Relaxed structures: amorphous Si85B15 oxynitride with 50% N

A learned potential made each cell by melting and quenching, and DFT then relaxed it at 0 K.

A cell of the glass, with its volume free (B6N30O30Si33), relaxed in r2SCAN+rVV10:
99
Lattice="10.5489 0 0 0 10.5489 0 0 0 10.5489" pbc="T T T"
N 1.133 4.53 0.361
N 4.131 5.884 0.506
O 10.066 2.723 0.773
Si 4.657 4.322 0.831
O 1.445 10.524 0.824
B 4.816 7.191 0.906
O 8.646 6.448 1.007
N 6.372 4.435 1.394
O 1.463 6.965 1.409
Si 6.709 0.183 1.516
O 8.315 0.05 1.727
N 6.167 7.191 1.746
Si 7.282 5.914 1.806
O 6.322 1.687 1.875
Si 1.362 5.376 1.886
N 3.989 7.96 2.012
N 4.249 3.314 2.228
Si 1.58 0.521 2.353
Si 10.449 3.043 2.354
N 1.427 2.276 2.505
Si 5.974 3.152 2.46
Si 2.529 7.434 2.617
N 0.024 4.707 2.734
O 5.843 9.905 2.748
Si 9.162 0.529 3.042
N 3.232 0.678 2.968
O 9.917 7.624 3.016
Si 5.379 8.137 3.025
Si 3.042 2.431 3.094
N 0.159 10.385 3.124
O 9.309 2.171 3.17
N 8.175 5.47 3.32
N 2.349 5.799 3.313
Si 9.784 6.05 3.514
N 1.87 8.535 3.809
Si 0.194 8.814 3.824
Si 4.554 10.531 3.795
N 6.593 3.276 4.031
O 6.33 7.459 4.214
O 8.327 10.348 4.21
Si 7.805 4.346 4.507
N 4.402 9.042 4.509
O 3.055 2.765 4.687
O 5.194 1.146 4.765
Si 1.762 5.914 4.952
N 0.04 6.162 5.067
Si 6.258 2.218 5.345
Si 2.916 8.719 5.252
O 10.161 8.781 5.361
B 7.695 10.54 5.397
O 4.789 5.723 5.58
Si 6.053 6.704 5.566
O 7.163 5.446 5.653
N 2.68 7.157 5.838
N 7.617 1.343 5.878
O 7.036 9.498 5.92
N 8.587 3.621 5.965
N 2.297 4.792 6.147
Si 2.558 3.142 6.18
Si 10.191 7.391 6.228
B 8.664 2.188 6.363
O 2.69 9.848 6.481
O 6.055 3.271 6.628
Si 3.529 5.894 6.599
O 1.29 2.266 6.672
Si 7.292 4.291 6.9
O 8.835 6.985 6.965
N 6.3 7.514 7.024
B 6.417 8.983 7.02
O 3.694 2.926 7.306
O 9.464 1.729 7.358
O 0.655 7.652 7.419
Si 0.406 1.872 7.991
Si 7.577 6.852 7.959
O 4.169 5.854 8.078
Si 2.584 10.28 8.094
O 7.335 5.213 8.205
N 6.075 9.611 8.228
N 1.032 0.435 8.629
N 3.842 0.734 8.778
Si 4.245 2.46 8.755
Si 1.276 7.68 8.894
O 5.855 2.017 9.008
Si 5.528 0.402 9.118
O 0.422 3.053 9.125
N 1.91 6.127 9.226
N 2.345 8.961 9.162
N 7.791 7.71 9.409
Si 3.493 5.469 9.519
O 10.072 5.937 9.563
Si 6.349 8.682 9.725
N 3.956 3.76 9.843
B 0.827 5.511 9.868
N 0.01 8.394 9.996
Si 1.027 9.824 9.971
Si 9.266 7.232 10.248
O 5.057 7.856 10.163
B 0.358 3.371 10.462
N 6.264 10.23 10.544

A cell of the glass, with its volume free (B6N30O30Si33), relaxed in r2SCAN+rVV10:
99
Lattice="10.5235 0 0 0 10.5235 0 0 0 10.5235" pbc="T T T"
Si 4.44 1.696 0.151
Si 5.819 4.579 0.174
Si 1.878 0.674 0.336
O 5.171 3.105 0.557
N 4.893 5.875 0.565
O 7.361 4.792 0.68
O 0.768 6.642 0.848
O 1.881 9.643 0.851
N 0.519 1.681 0.955
B 8.203 0.741 1.447
N 7.503 10.031 1.434
O 9.69 3.875 1.491
N 3.38 1.344 1.577
N 3.236 7.258 1.614
O 5.825 8.141 1.774
Si 8.449 4.857 1.857
Si 4.89 6.815 1.981
Si 2.236 8.549 2.004
Si 10.131 2.458 2.159
O 9.154 6.266 2.303
Si 0.276 6.508 2.396
N 8.575 1.68 2.488
Si 6.544 9.294 2.587
B 3.23 2.472 2.705
N 2.991 3.799 2.687
Si 3.878 0.256 2.887
N 0.848 8.054 2.916
O 3.048 9.436 3.121
O 5.424 10.377 3.053
N 1.036 5.215 3.21
N 7.663 4.246 3.28
B 2.531 4.971 3.268
N 5.518 6.11 3.308
Si 7.828 2.611 3.751
N 10.496 2.589 3.841
N 3.546 1.557 3.912
O 7.45 8.851 3.861
Si 6.679 5.416 4.067
O 0.807 10.469 4.217
Si 0.568 4.141 4.442
Si 0.781 8.821 4.433
N 6.515 1.897 4.527
N 3.119 5.723 4.493
Si 10.414 1.133 4.808
Si 4.848 2.065 4.778
O 4.673 3.661 4.939
O 9.837 8.407 5.061
Si 8.413 9.206 5.112
N 8.899 0.35 5.222
O 9.926 4.994 5.236
O 8.247 3.179 5.508
N 1.846 3.56 5.461
Si 3.354 4.386 5.528
Si 3.237 7.089 5.481
O 4.827 7.593 5.535
N 2.001 8.357 5.546
N 7.224 5.905 5.627
Si 8.55 4.79 6.062
Si 6.878 2.274 6.19
O 5.069 1.424 6.311
Si 6.284 7.366 6.317
N 0.073 1.644 6.5
N 7.464 8.684 6.484
Si 9.108 0.82 6.869
Si 1.461 2.643 6.866
O 6.326 3.605 6.892
B 1.723 7.864 6.897
N 2.456 6.657 7.045
O 2.643 1.549 7.171
O 7.672 1.439 7.324
N 3.77 4.482 7.252
O 8.955 4.723 7.617
Si 4.106 1.063 7.68
O 5.729 7.348 7.827
B 7.764 9.25 7.819
O 0.965 8.479 7.887
N 9.135 9.944 7.881
O 4.513 10.052 7.866
Si 5.146 3.789 7.96
N 1.209 3.978 7.954
Si 2.431 5.27 8.057
Si 0.155 9.706 8.442
O 4.815 2.275 8.597
Si 10.176 4.215 8.593
Si 5.169 8.697 8.669
N 6.879 9.356 8.955
O 9.734 2.759 9.128
O 5.871 4.613 9.09
N 0.645 0.351 9.458
N 3.99 8.198 9.648
O 10.37 5.385 9.682
N 2.327 5.814 9.695
O 3.09 1.196 9.775
Si 9.991 1.478 10.087
B 0.997 5.899 10.258
Si 7.082 10.421 10.303
Si 3.585 6.828 10.447
O 5.598 0.578 10.473
N 8.436 0.994 10.519

A cell of the glass, with its volume free (B6N30O30Si33), relaxed in r2SCAN+rVV10:
99
Lattice="10.715 0 0 0 10.715 0 0 0 10.715" pbc="T T T"
Si 10.662 7.618 0.181
B 7.921 4.289 0.324
N 4.876 5.808 0.285
O 4.162 3.225 0.42
O 1.152 0.873 0.457
O 9.105 7.766 0.598
Si 2.027 10.048 0.658
Si 6.611 9.402 0.942
B 5.152 7.051 1.084
N 8.055 5.267 1.183
N 6.485 7.692 1.25
O 5.139 10.17 1.2
Si 4.281 4.587 1.33
Si 2.446 6.634 1.261
O 0.656 3.128 1.459
Si 8.035 6.847 1.501
N 0.811 7.105 1.61
O 9.348 1.241 1.745
Si 0.201 1.614 1.68
N 3.924 7.573 1.677
N 2.647 5.012 1.845
N 2.528 9.934 2.32
N 7.256 10.244 2.306
Si 1.322 4.153 2.558
O 5.307 4.644 2.562
Si 5.625 10.625 2.712
Si 8.516 0.43 2.929
Si 3.636 8.692 2.929
O 0.775 1.032 3.042
O 0.051 5.023 3.026
Si 10.601 6.614 2.966
N 8.911 7.04 3.111
O 5.486 1.389 3.334
O 4.873 9.503 3.639
Si 1.86 0.069 3.73
O 9.527 10.149 3.667
O 1.695 3.371 3.906
O 7.92 1.358 4.139
N 2.82 7.75 4.097
Si 5.327 4.55 4.182
O 0.489 7.2 4.361
B 1.479 8.172 4.434
Si 6.457 1.973 4.531
O 4.157 3.475 4.454
O 2.805 1.112 4.573
N 6.722 3.659 4.647
N 1.096 9.544 4.691
Si 8.624 7.061 4.782
Si 2.798 2.739 4.886
N 5.139 6.081 5.009
Si 10.115 9.711 5.092
Si 3.56 6.876 5.428
N 7.625 5.947 5.535
N 9.168 8.339 5.673
B 6.285 6.53 5.767
Si 7.709 4.247 5.938
O 5.784 1.5 5.954
O 9.347 4.085 5.963
N 2.553 5.873 6.214
O 3.984 8.194 6.324
O 0.409 2.122 6.423
N 2.682 3.09 6.555
N 9.781 10.514 6.562
O 6.332 7.471 6.748
Si 10.329 3.427 7.069
Si 2.435 4.678 7.281
Si 9.141 9.033 7.304
O 3.037 0.334 7.408
N 7.102 3.495 7.377
Si 10.403 1.052 7.486
Si 5.978 2.164 7.452
Si 5.057 8.115 7.511
Si 3.025 1.897 7.696
O 7.642 9.359 7.783
N 0.63 4.637 7.857
N 9.536 2.387 8.172
O 2.253 8.891 8.346
N 4.547 2.323 8.374
N 10.178 8.409 8.426
N 5.109 9.616 8.35
N 6.979 1.193 8.451
O 4.639 7.057 8.647
Si 3.436 9.984 8.606
Si 6.703 10.266 8.733
N 0.586 0.369 8.786
Si 7.958 2.622 8.752
N 3.304 4.684 8.846
B 0.294 5.476 8.865
Si 0.744 9.32 8.899
N 2.22 2.217 9.258
Si 3.664 3.163 9.591
Si 3.859 6.088 9.629
B 1.308 1.243 9.672
O 0.011 6.185 9.877
N 7.815 3.265 10.234
O 7.17 9.839 10.235
O 3.139 10.381 10.202
O 2.531 6.758 10.335
N 0.864 9.037 10.619

A cell of the glass, with its volume free (B6N30O30Si33), relaxed in r2SCAN+rVV10:
99
Lattice="10.5854 0 0 0 10.5854 0 0 0 10.5854" pbc="T T T"
O 0.587 0.914 0.052
Si 7.634 4.666 0.077
B 5.043 9.425 0.149
O 9.229 4.349 0.183
N 7.241 6.262 0.75
Si 10.343 10.285 0.786
Si 5.976 2.395 0.934
N 7.49 1.207 1.119
O 2.638 2.422 1.084
O 6.768 3.775 1.095
O 4.544 8.648 1.235
O 0.753 9.16 1.316
Si 2.494 5.465 1.486
N 2.562 7.163 1.62
B 8.89 1.487 1.745
Si 9.898 4.251 1.66
N 1.008 4.504 1.736
B 7.945 6.374 1.997
B 3.904 7.731 1.959
O 9.488 0.259 2.066
N 9.609 2.613 2.277
Si 2.075 3.249 2.332
Si 1.379 8.134 2.403
N 8.938 5.387 2.492
N 5.531 1.99 2.552
N 3.309 4.461 2.707
Si 6.8 0.88 2.826
O 6.675 9.894 2.833
O 0.203 7.21 2.909
N 8.058 7.467 2.985
O 4.409 7.221 3.137
B 6.29 2.828 3.527
N 1.485 2.276 3.616
Si 9.459 6.605 3.561
O 2.018 8.845 3.731
Si 10.389 2.296 3.843
O 5.985 4.117 3.777
Si 7.298 8.717 3.778
Si 4.375 4.413 4.031
N 7.35 1.983 4.112
Si 4.68 7.345 4.743
O 1.555 4.548 4.821
N 6.064 8.322 4.826
O 8.304 9.522 4.781
N 3.834 3.002 4.943
N 9.704 3.56 4.926
Si 2.179 3.054 4.988
N 9.862 1.148 5.065
N 4.488 5.673 5.228
N 9.857 6.263 5.162
O 5.079 0.623 5.39
Si 8.556 2.318 5.383
Si 2.206 8.648 5.363
Si 0.116 4.812 5.541
N 3.882 8.684 5.679
Si 5.334 9.609 5.761
O 1.978 7.109 5.878
Si 4.615 2.012 6.162
N 1.043 9.573 6.182
Si 0.03 0.381 6.401
O 1.784 2.388 6.385
Si 8.053 9.308 6.397
O 5.583 3.272 6.624
O 8.087 7.714 6.593
Si 5.087 4.866 6.661
Si 9.368 6.782 6.706
O 7.986 2.378 6.884
O 6.44 5.674 6.89
O 6.565 9.82 6.869
B 0.024 8.932 7.038
O 0.785 5.12 7.058
N 9.462 9.891 7.131
Si 1.43 6.605 7.332
O 8.939 5.397 7.435
N 0.031 7.599 7.548
N 3.919 1.408 7.665
Si 2.212 1.821 7.876
N 0.71 0.952 7.951
O 4.174 4.967 8
Si 7.478 5.483 8.083
Si 7.738 2.463 8.517
O 2.47 6.743 8.572
O 7.447 6.854 8.942
N 6.77 1.105 9.07
O 9.21 2.173 9.141
O 2.286 2.846 9.121
N 7.267 4.097 9.05
Si 4.944 1.079 9.154
Si 10.226 0.917 9.281
Si 3.733 5.931 9.252
O 4.987 6.872 9.739
N 9.211 10.216 10.03
N 4.387 10.381 10.02
N 4.842 2.49 10.224
Si 6.531 7.365 10.183
Si 7.507 10.495 10.194
Si 3.271 3.188 10.374
N 6.532 9.072 10.451
N 3.222 4.93 10.563

A cell of the glass, with its volume free (B6N30O30Si33), relaxed in r2SCAN+rVV10:
99
Lattice="10.7456 0 0 0 10.7456 0 0 0 10.7456" pbc="T T T"
Si 10.573 7.653 0.032
O 9.012 8.021 0.175
N 6.714 0.814 0.263
O 6.518 8.161 0.272
Si 5.195 4.477 0.53
N 4.388 5.989 0.536
O 4.176 0.356 0.6
Si 10.542 4.388 0.838
O 4.593 3.052 0.962
Si 2.683 0.056 1.178
Si 7.83 8.374 1.206
O 6.526 4.609 1.439
O 0.451 8.4 1.357
N 9.19 4.087 1.839
N 2.338 7.066 1.836
B 1.732 8.342 1.837
Si 7.033 0.639 1.909
O 0.143 1.782 2.046
N 1.188 4.206 2.017
N 2.718 1.545 2.059
Si 3.955 6.579 2.13
Si 4.372 2.018 2.237
N 7.666 9.816 2.225
N 8.012 1.985 2.292
Si 7.543 3.732 2.31
N 2.417 9.58 2.341
O 5.582 0.977 2.619
Si 9.576 2.526 2.594
O 8.116 7.464 2.553
Si 1.501 2.553 2.66
Si 1.743 5.683 2.77
O 5.139 7.386 2.896
N 3.366 5.51 3.419
O 4.372 2.91 3.584
Si 8.02 8.764 3.574
O 0.646 6.317 3.831
N 6.932 3.744 3.984
Si 2.943 9.585 3.998
N 9.8 3.093 4.217
O 4.541 9.455 4.259
N 1.437 2.42 4.397
Si 5.321 8.04 4.412
O 9.349 9.141 4.37
O 2.361 8.149 4.486
O 6.866 8.451 4.661
Si 5.402 3.268 4.778
B 1.366 0.994 4.924
Si 8.234 3.198 4.945
B 0.333 3.327 4.851
N 2.487 0.026 5.144
Si 3.721 5.659 5.122
Si 1.285 7.136 5.115
N 0.12 0.42 5.312
N 8.196 1.574 5.508
O 4.551 4.364 5.637
N 4.735 6.99 5.651
Si 10.223 9.541 5.68
N 5.763 2.065 5.945
B 6.942 1.194 6.032
N 0.388 4.261 5.966
N 2.22 5.948 5.972
O 0.29 8.13 5.958
O 8.354 4.189 6.22
Si 9.654 1.117 6.325
B 1.397 4.982 6.713
Si 2.86 10.295 6.812
N 6.665 0.168 7.018
Si 9.758 4.01 6.992
N 9.36 10.257 6.97
O 3.676 8.905 7.053
Si 4.355 7.455 7.315
O 3.759 0.748 7.396
Si 5.302 1.2 7.39
N 10.097 2.375 7.461
O 1.591 10.155 7.816
Si 8.034 10.444 7.992
O 1.38 4.915 8.11
O 9.651 5.112 8.172
O 3.47 6.416 8.329
N 5.6 7.337 8.591
O 7.678 9.106 8.813
N 8.481 1.034 9.01
N 5.572 1.661 9.01
Si 10.008 1.938 9.138
Si 0.149 4.889 9.203
Si 1.006 10.057 9.329
B 6.661 4.144 9.392
O 5.182 9.762 9.439
O 0.181 0.673 9.542
N 5.425 4.666 9.54
Si 4.633 6.2 9.492
O 0.366 8.555 9.504
Si 6.299 8.585 9.454
Si 7.19 1.839 9.708
N 7.695 3.444 9.731
N 10.609 3.393 10.075
Si 5.273 0.443 10.193
N 0.059 5.901 10.619
O 2.037 10.215 10.568

A cell of the glass, with its volume free (B5N31O31Si35), relaxed in r2SCAN+rVV10:
102
Lattice="10.5624 0 0 0 10.5624 0 0 0 10.5624" pbc="T T T"
Si 6.499 9.213 0.011
Si 4.241 0.34 0.246
O 3.755 1.865 0.188
O 10.297 8.962 0.295
N 2.245 8.134 0.406
Si 8.763 8.442 0.432
N 2.129 3.722 0.705
N 5.132 8.289 0.651
Si 3.528 4.838 0.933
N 5.221 4.437 1.02
O 9.811 4.526 1.158
Si 8.37 5.412 1.302
N 7.7 9.48 1.272
N 8.835 7.065 1.476
N 4.06 10.43 1.96
Si 1.958 8.251 2.098
Si 4.729 8.808 2.249
Si 2.014 3.532 2.374
O 1.534 9.802 2.513
N 7.461 4.798 2.612
N 2.984 4.947 2.58
O 2.137 1.949 2.682
Si 5.748 4.392 2.683
N 0.833 7.109 2.764
O 3.422 7.967 2.805
Si 2.678 0.381 2.937
Si 7.508 9.467 2.949
Si 9.651 7.488 2.969
B 0.419 5.791 3.276
N 6.107 8.466 3.269
O 7.267 0.425 3.465
O 0.796 4.291 3.477
N 5.038 5.865 3.486
N 5.219 3.113 3.575
B 3.653 5.615 3.625
N 9.694 5.997 3.798
N 8.903 8.779 3.822
Si 8.269 5.149 4.077
Si 5.959 7.075 4.266
N 2.688 0.32 4.664
O 0.448 2.009 4.816
O 7.341 6.313 4.772
Si 0.069 3.563 4.918
N 8.932 3.803 4.917
O 2.991 5.826 4.94
Si 6.877 0.632 5.048
Si 5.25 3.038 5.214
N 5.448 10.318 5.302
Si 1.2 0.68 5.432
O 0.216 9.961 5.375
Si 9.264 9.385 5.475
N 6.744 2.211 5.691
N 5.088 7.427 5.732
O 8.225 0.02 5.757
Si 3.983 0.501 5.823
O 5.1 4.529 5.913
O 4.125 2.118 5.99
Si 4.384 5.933 6.126
Si 7.999 3.165 6.236
N 0.827 4.368 6.279
Si 1.88 5.736 6.312
O 1.077 7.137 6.437
Si 5.22 9.016 6.494
N 9.265 8.42 6.949
O 1.527 1.014 6.986
O 7.278 4.418 6.992
N 3.893 9.944 7.124
B 7.917 5.555 7.349
O 9.295 5.558 7.317
N 3.224 5.713 7.344
O 6.616 9.075 7.304
N 9.25 2.775 7.359
Si 10.194 4.224 7.568
Si 0.262 7.994 7.588
O 7.249 6.652 7.71
Si 7.79 8.173 7.909
Si 0.99 0.393 8.394
O 9.932 0.423 8.437
N 1.173 9.253 8.44
B 3.736 9.432 8.478
O 7.457 1.016 8.608
Si 8.937 1.644 8.625
N 4.142 8.111 8.666
O 2.998 3.55 8.835
Si 3.745 5.006 8.794
O 5.357 4.753 8.88
O 0.236 7.132 9.021
O 10.55 4.284 9.148
O 1.415 1.495 9.533
B 6.519 1.285 9.583
N 7.767 8.465 9.599
O 3.362 10.27 9.574
O 6.29 2.575 9.906
Si 0.943 8.366 9.913
Si 2.495 2.591 10.043
O 9.16 2.348 10.087
N 5.847 0.187 10.214
Si 6.187 4.161 10.163
N 3.435 5.928 10.21
Si 3.81 7.625 10.209
Si 9.38 3.935 10.26
N 7.814 4.78 10.339
